Relaxed structures: Pm-3m Na3OCl(100) on Pm-3m SrTiO3(100)

4 cells of Na3OCl(100) on 5 of SrTiO3(100), with [001] along [012]; the film is strained by −1.6% and −1.6% in the plane and +0.8% along its normal. The learned potential PET-MAD placed the film on the substrate, for up to three pairs of terminations. DFT then relaxed up to 6 Å on each side of the interface, with the rest of the substrate held and the rest of the film rigid, and the same atoms of each slab alone.

The strained slab of Pm-3m Na3OCl(100) alone (20 Cl, 60 Na and 20 O atoms), relaxed in r2SCAN+rVV10:
100
Lattice="3.902 7.804 0 -7.804 3.902 0 0 0 33.6" pbc="T T F"
Na -5.426 2.787 6.745
Na 0.421 4.735 6.726
Na -2.075 1.106 6.763
O -0.837 2.929 6.817
Na -2.647 4.183 6.752
O -4.736 4.881 6.823
Na -6.825 5.58 6.793
O 1.112 6.824 6.819
Na -4.033 6.972 6.775
Na -0.971 7.523 6.771
O -2.777 8.781 6.826
Na -4.606 10.012 6.792
Cl -3.746 1.965 9.048
Na -0.85 2.927 9.049
Cl -7.694 3.921 9.044
Na -4.731 4.872 9.048
Na 1.103 6.818 9.049
Cl -5.704 7.828 9.024
Cl -1.822 5.865 9.052
Na -2.775 8.777 9.051
Na -1.812 0.986 11.285
Na -5.714 2.937 11.285
O -0.837 2.936 11.285
Na -2.788 3.912 11.285
O -4.739 4.888 11.285
Na 0.139 4.888 11.285
Na -6.69 5.863 11.285
Na -3.763 6.838 11.285
O 1.114 6.838 11.285
Na -0.837 7.814 11.285
O -2.788 8.789 11.285
Na -4.739 9.765 11.285
Cl -3.763 1.961 13.52
Na -0.837 2.936 13.52
Cl -7.665 3.912 13.52
Na -4.739 4.888 13.52
Cl -1.812 5.863 13.52
Na 1.114 6.838 13.52
Cl -5.714 7.814 13.52
Na -2.788 8.789 13.52
Na -1.812 0.986 15.754
Na -5.714 2.937 15.754
O -0.837 2.936 15.754
Na -2.788 3.912 15.754
O -4.739 4.888 15.754
Na 0.139 4.888 15.754
Na -6.69 5.863 15.754
Na -3.763 6.838 15.754
O 1.114 6.838 15.754
Na -0.837 7.814 15.754
O -2.788 8.789 15.754
Na -4.739 9.765 15.754
Cl -3.763 1.961 17.988
Na -0.837 2.936 17.988
Cl -7.665 3.912 17.988
Na -4.739 4.888 17.988
Cl -1.812 5.863 17.988
Na 1.114 6.838 17.988
Cl -5.714 7.814 17.988
Na -2.788 8.789 17.988
Na -1.812 0.986 20.223
Na -5.714 2.937 20.223
O -0.837 2.936 20.223
Na -2.788 3.912 20.223
O -4.739 4.888 20.223
Na 0.139 4.888 20.223
Na -6.69 5.863 20.223
Na -3.763 6.838 20.223
O 1.114 6.838 20.223
Na -0.837 7.814 20.223
O -2.788 8.789 20.223
Na -4.739 9.765 20.223
Cl -3.764 1.964 22.45
Na -0.842 2.929 22.449
Cl -7.666 3.915 22.45
Na -4.744 4.88 22.449
Cl -1.813 5.866 22.45
Na 1.109 6.831 22.449
Cl -5.715 7.817 22.45
Na -2.793 8.782 22.449
Na -1.817 0.989 24.665
Na -5.719 2.94 24.665
O -0.834 2.937 24.681
Na -2.784 3.92 24.67
O -4.736 4.888 24.681
Na 0.134 4.891 24.665
Na -6.686 5.871 24.67
Na -3.768 6.842 24.665
O 1.117 6.839 24.681
Na -0.833 7.822 24.67
O -2.785 8.79 24.681
Na -4.735 9.773 24.67
Cl -3.767 1.956 26.782
Cl -7.668 3.907 26.782
Cl -1.816 5.858 26.782
Cl -5.718 7.809 26.782
Na -0.837 2.937 26.873
Na -4.739 4.888 26.873
Na 1.114 6.839 26.873
Na -2.788 8.79 26.873

The interface (20 Cl, 60 Na, 95 O, 25 Sr and 25 Ti atoms), relaxed in r2SCAN+rVV10:
225
Lattice="3.902 7.804 0 -7.804 3.902 0 0 0 53.76" pbc="T T F"
O -3.856 1.98 6.916
O 0.046 1.979 6.916
O -5.815 3.937 6.91
O -1.913 3.937 6.91
O -3.856 5.881 6.916
O 0.046 5.881 6.916
O -5.815 7.839 6.91
O -1.913 7.839 6.91
O 1.989 7.839 6.91
O -3.856 9.783 6.916
Ti -2.012 1.904 7.003
Ti -5.914 5.806 7.003
Ti -2.012 5.806 7.003
Ti 1.89 5.806 7.003
Ti -2.012 9.708 7.003
Sr -3.937 3.886 8.744
Sr -0.035 3.886 8.744
Sr -3.937 7.787 8.744
Sr -0.035 7.787 8.744
Sr 3.867 7.787 8.744
O -1.932 1.957 8.844
O -5.834 5.859 8.844
O -1.932 5.859 8.844
O 1.97 5.859 8.844
O -1.932 9.761 8.844
Ti -1.994 1.948 10.812
O -3.88 1.952 10.794
O 0.022 1.952 10.794
O -5.825 3.902 10.795
O -1.923 3.902 10.795
Ti -5.896 5.85 10.812
Ti -1.994 5.85 10.812
Ti 1.908 5.85 10.812
O -3.88 5.854 10.794
O 0.022 5.854 10.794
O -5.825 7.804 10.795
O -1.923 7.804 10.795
O 1.979 7.804 10.795
O -3.88 9.756 10.794
Ti -1.994 9.752 10.812
Sr 0 0 12.734
O -1.951 1.951 12.734
Sr -3.902 3.902 12.734
Sr 0 3.902 12.734
O -5.853 5.853 12.734
O -1.951 5.853 12.734
O 1.951 5.853 12.734
Sr -3.902 7.804 12.734
Sr 0 7.804 12.734
O -1.951 9.755 12.734
O -3.902 1.951 14.685
Ti -1.951 1.951 14.685
O 0 1.951 14.685
O -5.853 3.902 14.685
O -1.951 3.902 14.685
O 1.951 3.902 14.685
Ti -5.853 5.853 14.685
O -3.902 5.853 14.685
Ti -1.951 5.853 14.685
O 0 5.853 14.685
Ti 1.951 5.853 14.685
O -1.951 7.804 14.685
O 1.951 7.804 14.685
O -3.902 9.755 14.685
Ti -1.951 9.755 14.685
Sr 0 0 16.636
O -1.951 1.951 16.636
Sr -3.902 3.902 16.636
Sr 0 3.902 16.636
O -5.853 5.853 16.636
O -1.951 5.853 16.636
O 1.951 5.853 16.636
Sr -3.902 7.804 16.636
Sr 0 7.804 16.636
O -1.951 9.755 16.636
O -3.902 1.951 18.587
Ti -1.951 1.951 18.587
O 0 1.951 18.587
O -5.853 3.902 18.587
O -1.951 3.902 18.587
O 1.951 3.902 18.587
Ti -5.853 5.853 18.587
O -3.902 5.853 18.587
Ti -1.951 5.853 18.587
O 0 5.853 18.587
Ti 1.951 5.853 18.587
O -1.951 7.804 18.587
O 1.951 7.804 18.587
O -3.902 9.755 18.587
Ti -1.951 9.755 18.587
O -1.971 1.971 20.522
Sr -7.802 3.902 20.466
Sr -3.896 3.916 20.499
Sr -0.01 3.898 20.504
O 1.918 5.837 20.521
O -5.828 5.879 20.515
Sr -3.889 7.802 20.498
Sr 0 7.785 20.503
O -1.928 9.724 20.515
O -1.942 5.853 20.58
O -0.025 1.955 22.418
O -5.838 3.93 22.389
O -5.851 7.803 22.446
O 1.937 7.778 22.423
O -3.877 9.746 22.396
Ti -1.991 1.937 22.5
O -3.901 1.956 22.452
Ti 1.95 5.805 22.504
Ti -5.836 5.892 22.501
Ti -1.902 9.755 22.488
O -1.983 3.898 22.558
Ti -1.942 5.845 22.601
O 0.003 5.813 22.578
O -3.894 5.893 22.553
O -1.903 7.805 22.567
Sr -7.786 3.899 24.002
Sr -0.121 3.712 24.326
Sr -4.029 3.979 24.307
Sr -3.767 7.985 24.299
O -1.969 1.799 24.426
O 2.125 5.836 24.419
O -5.987 5.853 24.404
Sr 0.148 7.679 24.363
O -1.968 9.938 24.398
O -1.957 5.841 24.591
Na -1.621 1.129 26.577
Na 2.559 5.701 26.638
Na -6.224 5.992 26.637
Na -3.217 6.226 26.634
Na -2.108 10.476 26.585
O -0.475 3.108 26.833
O -4.55 4.412 26.794
O -3.257 8.467 26.821
O 0.817 7.232 26.856
Na -0.231 5.28 26.996
Na -2.658 3.465 27.24
Na -1.1 8.079 27.424
Cl -7.709 3.863 28.965
Na -4.819 4.683 29.047
Na -0.522 2.849 29.086
Cl -1.901 5.825 29.13
Na 1.195 7.03 29.091
Na -3.295 8.713 29.071
Cl -3.787 1.939 29.292
Cl 1.96 3.966 29.274
Na -1.873 0.96 31.324
Na -5.775 2.911 31.324
O -0.897 2.911 31.324
Na -2.848 3.887 31.324
O -4.799 4.862 31.324
Na 0.078 4.862 31.324
Na -6.75 5.838 31.324
Na -3.824 6.813 31.324
O 1.054 6.813 31.324
Na -0.897 7.789 31.324
O -2.848 8.764 31.324
Na -4.799 9.74 31.324
Cl -3.824 1.936 33.559
Na -0.897 2.911 33.559
Cl -7.726 3.887 33.559
Na -4.799 4.862 33.559
Cl -1.873 5.838 33.559
Na 1.054 6.813 33.559
Cl -5.775 7.789 33.559
Na -2.848 8.764 33.559
Na -1.873 0.96 35.793
Na -5.775 2.911 35.793
O -0.897 2.911 35.793
Na -2.848 3.887 35.793
O -4.799 4.862 35.793
Na 0.078 4.862 35.793
Na -6.75 5.838 35.793
Na -3.824 6.813 35.793
O 1.054 6.813 35.793
Na -0.897 7.789 35.793
O -2.848 8.764 35.793
Na -4.799 9.74 35.793
Cl -3.824 1.936 38.027
Na -0.897 2.911 38.027
Cl -7.726 3.887 38.027
Na -4.799 4.862 38.027
Cl -1.873 5.838 38.027
Na 1.054 6.813 38.027
Cl -5.775 7.789 38.027
Na -2.848 8.764 38.027
Na -1.873 0.96 40.262
Na -5.775 2.911 40.262
O -0.897 2.911 40.262
Na -2.848 3.887 40.262
O -4.799 4.862 40.262
Na 0.078 4.862 40.262
Na -6.75 5.838 40.262
Na -3.824 6.813 40.262
O 1.054 6.813 40.262
Na -0.897 7.789 40.262
O -2.848 8.764 40.262
Na -4.799 9.74 40.262
Cl -3.825 1.939 42.489
Na -0.902 2.904 42.488
Cl -7.727 3.89 42.489
Na -4.804 4.855 42.488
Cl -1.874 5.841 42.489
Na 1.049 6.806 42.488
Cl -5.776 7.792 42.489
Na -2.853 8.757 42.488
Na -1.878 0.964 44.704
Na -5.78 2.915 44.704
O -0.895 2.912 44.72
Na -2.844 3.895 44.709
O -4.797 4.863 44.72
Na 0.073 4.866 44.704
Na -6.746 5.846 44.709
Na -3.829 6.817 44.704
O 1.056 6.814 44.72
Na -0.893 7.797 44.709
O -2.846 8.764 44.72
Na -4.795 9.748 44.709
Cl -3.827 1.931 46.821
Cl -7.729 3.882 46.821
Cl -1.876 5.833 46.821
Cl -5.778 7.784 46.821
Na -0.897 2.912 46.912
Na -4.799 4.863 46.912
Na 1.054 6.814 46.912
Na -2.848 8.765 46.912

The interface (20 Cl, 60 Na, 95 O, 25 Sr and 25 Ti atoms), relaxed in r2SCAN+rVV10:
225
Lattice="3.902 7.804 0 -7.804 3.902 0 0 0 53.76" pbc="T T F"
O -1.954 1.948 6.863
O -5.856 5.85 6.863
O -1.954 5.85 6.863
O 1.948 5.85 6.863
O -1.954 9.752 6.863
Sr -7.8 3.904 7.071
Sr -3.898 3.904 7.071
Sr 0.004 3.904 7.071
Sr -3.898 7.806 7.071
Sr 0.004 7.806 7.071
O -0.001 1.949 8.809
Ti -1.95 1.952 8.764
O -5.854 3.9 8.808
O -1.952 3.9 8.808
O 1.95 3.9 8.808
Ti -5.852 5.854 8.764
O -3.903 5.851 8.809
Ti -1.95 5.854 8.764
O -0.001 5.851 8.809
Ti 1.952 5.854 8.764
O -1.952 7.802 8.808
O 1.95 7.802 8.808
O -3.903 9.753 8.809
Ti -1.95 9.756 8.764
O -0.001 9.753 8.809
O -1.952 1.949 10.774
Sr -7.802 3.903 10.817
Sr -3.9 3.903 10.817
Sr 0.002 3.903 10.817
O -5.854 5.851 10.774
O -1.952 5.851 10.774
O 1.95 5.851 10.774
Sr -3.9 7.805 10.817
Sr 0.002 7.805 10.817
O -1.952 9.753 10.774
O -3.902 1.951 12.71
Ti -1.951 1.951 12.71
O 0 1.951 12.71
O -5.853 3.902 12.71
O -1.951 3.902 12.71
O 1.951 3.902 12.71
Ti -5.853 5.853 12.71
O -3.902 5.853 12.71
Ti -1.951 5.853 12.71
O 0 5.853 12.71
Ti 1.951 5.853 12.71
O -1.951 7.804 12.71
O 1.951 7.804 12.71
O -3.902 9.755 12.71
Ti -1.951 9.755 12.71
Sr 0 0 14.661
O -1.951 1.951 14.661
Sr -3.902 3.902 14.661
Sr 0 3.902 14.661
O -5.853 5.853 14.661
O -1.951 5.853 14.661
O 1.951 5.853 14.661
Sr -3.902 7.804 14.661
Sr 0 7.804 14.661
O -1.951 9.755 14.661
O -3.902 1.951 16.612
Ti -1.951 1.951 16.612
O 0 1.951 16.612
O -5.853 3.902 16.612
O -1.951 3.902 16.612
O 1.951 3.902 16.612
Ti -5.853 5.853 16.612
O -3.902 5.853 16.612
Ti -1.951 5.853 16.612
O 0 5.853 16.612
Ti 1.951 5.853 16.612
O -1.951 7.804 16.612
O 1.951 7.804 16.612
O -3.902 9.755 16.612
Ti -1.951 9.755 16.612
Sr 0 0 18.563
O -1.951 1.951 18.563
Sr -3.902 3.902 18.563
Sr 0 3.902 18.563
O -5.853 5.853 18.563
O -1.951 5.853 18.563
O 1.951 5.853 18.563
Sr -3.902 7.804 18.563
Sr 0 7.804 18.563
O -1.951 9.755 18.563
O -1.943 7.824 20.449
Ti -1.985 1.933 20.505
O -3.884 1.976 20.466
O 0.01 1.972 20.541
O -5.854 3.922 20.543
Ti -5.86 5.834 20.517
Ti -1.971 5.835 20.466
Ti 1.918 5.84 20.482
O -3.898 5.857 20.466
O -0.005 5.868 20.473
O -5.839 7.824 20.492
O 1.963 7.81 20.482
Ti -1.979 9.723 20.504
O -1.936 3.916 20.553
O -3.893 9.771 20.557
O 1.854 5.866 22.442
O -1.998 6.002 22.403
O -1.808 9.712 22.449
Sr -0.033 0.046 22.512
O -1.994 1.874 22.481
Sr 0.026 3.84 22.524
Sr -3.951 3.866 22.536
O -5.779 5.946 22.504
Sr -3.963 7.767 22.533
Sr -0.034 7.822 22.532
O -1.919 3.952 24.12
O -3.905 9.798 24.065
Ti -1.966 5.791 24.202
O -5.849 3.915 24.305
O -0.016 5.898 24.311
Ti 1.871 5.866 24.278
Ti -2.109 9.671 24.307
Ti -2.035 1.947 24.37
O 0.084 2.008 24.392
Ti -5.888 5.736 24.43
O -1.963 7.848 24.427
O -3.858 1.993 24.527
O -3.822 5.899 24.487
O 2.066 7.865 24.499
O 1.978 4.061 24.609
Na 0.778 4.154 26.736
Na -3.31 6.926 26.727
Na -0.564 0.334 26.752
Cl -1.689 2.858 26.894
Cl -3.048 9.63 26.872
Na -0.336 9.849 26.889
Cl -5.746 5.544 26.982
Cl 0.453 7.166 27.163
Na -3.328 4.249 28.85
Na 2.417 6.135 28.887
O -2.753 6.373 28.922
Na -6.338 3.555 29.022
O 1.16 4.318 29.004
Na -0.647 5.617 29.023
O -0.609 0.343 29.074
O -4.467 2.396 29.089
Na 0.039 2.432 29.146
Na -1.804 8.364 29.113
Na 1.236 8.922 29.178
Na -4.821 7.033 29.299
Na -4.53 2.47 31.296
Cl -1.676 3.429 31.299
Na 1.148 4.437 31.277
Na -2.673 6.273 31.26
Cl 0.21 7.248 31.328
Na 3.275 8.095 31.293
Cl -3.658 9.153 31.297
Cl -5.596 5.309 31.36
O -0.714 0.438 33.525
Na -2.665 1.413 33.525
O -4.616 2.389 33.525
Na 0.261 2.389 33.525
Na -6.567 3.364 33.525
Na -3.64 4.34 33.525
O 1.237 4.34 33.525
Na -0.714 5.315 33.525
O -2.665 6.291 33.525
Na 2.212 6.291 33.525
Na -4.616 7.266 33.525
Na -1.689 8.242 33.525
Na -0.714 0.438 35.759
Na -4.616 2.389 35.759
Cl -1.69 3.364 35.759
Na 1.237 4.34 35.759
Cl -5.592 5.315 35.759
Na -2.665 6.291 35.759
Cl 0.262 7.266 35.759
Cl -3.64 9.217 35.759
O -0.714 0.438 37.994
Na -2.665 1.413 37.994
O -4.616 2.389 37.994
Na 0.261 2.389 37.994
Na -6.567 3.364 37.994
Na -3.64 4.34 37.994
O 1.237 4.34 37.994
Na -0.714 5.315 37.994
O -2.665 6.291 37.994
Na 2.212 6.291 37.994
Na -4.616 7.266 37.994
Na -1.689 8.242 37.994
Na -0.714 0.438 40.228
Na -4.616 2.389 40.228
Cl -1.69 3.364 40.228
Na 1.237 4.34 40.228
Cl -5.592 5.315 40.228
Na -2.665 6.291 40.228
Cl 0.262 7.266 40.228
Cl -3.64 9.217 40.228
O -0.714 0.438 42.462
Na -2.665 1.413 42.462
O -4.616 2.389 42.462
Na 0.261 2.389 42.462
Na -6.567 3.364 42.462
Na -3.64 4.34 42.462
O 1.237 4.34 42.462
Na -0.714 5.315 42.462
O -2.665 6.291 42.462
Na 2.212 6.291 42.462
Na -4.616 7.266 42.462
Na -1.689 8.242 42.462
Na -0.719 0.431 44.694
Na -4.621 2.382 44.694
Cl -1.693 3.368 44.735
Na 1.232 4.333 44.694
Cl -5.595 5.319 44.735
Na -2.67 6.284 44.694
Cl 0.258 7.27 44.735
Cl -3.644 9.221 44.735
O -0.717 0.434 46.916
O -4.619 2.385 46.916
O 1.234 4.336 46.916
O -2.668 6.287 46.916
Na -2.665 1.411 46.96
Na 0.264 2.385 46.967
Na -6.567 3.362 46.96
Na -3.638 4.336 46.967
Na -0.714 5.313 46.96
Na 2.215 6.287 46.967
Na -4.616 7.264 46.96
Na -1.687 8.238 46.967

The strained slab of Pm-3m Na3OCl(100) alone (20 Cl, 60 Na and 20 O atoms), relaxed in r2SCAN+rVV10:
100
Lattice="3.902 7.804 0 -7.804 3.902 0 0 0 33.6" pbc="T T F"
Na -0.745 0.512 6.748
Na -4.584 2.39 6.747
Cl -1.715 3.377 6.741
Cl -5.621 5.369 6.732
Na -2.691 6.368 6.746
Cl 0.238 7.31 6.74
Cl -3.66 9.227 6.739
Na 1.271 4.346 6.751
O -4.63 2.424 8.95
Na -4.058 4.574 8.947
Na -0.926 4.952 8.933
O -2.684 6.323 8.95
Na -2.88 10.804 8.937
O -0.731 0.471 8.952
Na -2.479 1.848 8.986
Na 0.636 2.229 8.966
O 1.222 4.378 8.953
Na 1.795 6.529 8.957
Na -4.435 7.697 8.988
Na -1.318 8.08 8.967
Na -0.723 0.456 11.19
Na -4.641 2.416 11.192
Na 1.206 4.364 11.194
Na -2.676 6.306 11.191
Cl -1.691 3.407 11.257
Cl -5.612 5.363 11.254
Cl 0.24 7.317 11.255
Cl -3.646 9.261 11.258
O -0.729 0.473 13.426
Na -2.68 1.448 13.426
O -4.631 2.424 13.426
Na 0.247 2.424 13.426
Na -6.582 3.399 13.426
Na -3.655 4.375 13.426
O 1.222 4.375 13.426
Na -0.729 5.35 13.426
O -2.68 6.326 13.426
Na 2.198 6.326 13.426
Na -4.631 7.301 13.426
Na -1.704 8.277 13.426
Na -0.729 0.473 15.66
Na -4.631 2.424 15.66
Cl -1.704 3.399 15.66
Na 1.222 4.375 15.66
Cl -5.606 5.35 15.66
Na -2.68 6.326 15.66
Cl 0.247 7.301 15.66
Cl -3.655 9.252 15.66
O -0.729 0.473 17.894
Na -2.68 1.448 17.894
O -4.631 2.424 17.894
Na 0.247 2.424 17.894
Na -6.582 3.399 17.894
Na -3.655 4.375 17.894
O 1.222 4.375 17.894
Na -0.729 5.35 17.894
O -2.68 6.326 17.894
Na 2.198 6.326 17.894
Na -4.631 7.301 17.894
Na -1.704 8.277 17.894
Na -0.729 0.473 20.128
Na -4.631 2.424 20.128
Cl -1.704 3.399 20.128
Na 1.222 4.375 20.128
Cl -5.606 5.35 20.128
Na -2.68 6.326 20.128
Cl 0.247 7.301 20.128
Cl -3.655 9.252 20.128
O -0.729 0.473 22.363
Na -2.68 1.448 22.363
O -4.631 2.424 22.363
Na 0.247 2.424 22.363
Na -6.582 3.399 22.363
Na -3.655 4.375 22.363
O 1.222 4.375 22.363
Na -0.729 5.35 22.363
O -2.68 6.326 22.363
Na 2.198 6.326 22.363
Na -4.631 7.301 22.363
Na -1.704 8.277 22.363
Na -0.734 0.466 24.595
Na -4.636 2.417 24.595
Cl -1.707 3.403 24.635
Na 1.217 4.368 24.595
Cl -5.609 5.354 24.635
Na -2.685 6.319 24.595
Cl 0.244 7.305 24.635
Cl -3.658 9.256 24.635
O -0.732 0.469 26.817
O -4.634 2.42 26.817
O 1.219 4.371 26.817
O -2.683 6.322 26.817
Na -2.68 1.446 26.86
Na 0.249 2.42 26.868
Na -6.582 3.397 26.86
Na -3.653 4.371 26.868
Na -0.729 5.348 26.86
Na 2.2 6.322 26.868
Na -4.631 7.299 26.86
Na -1.702 8.273 26.868
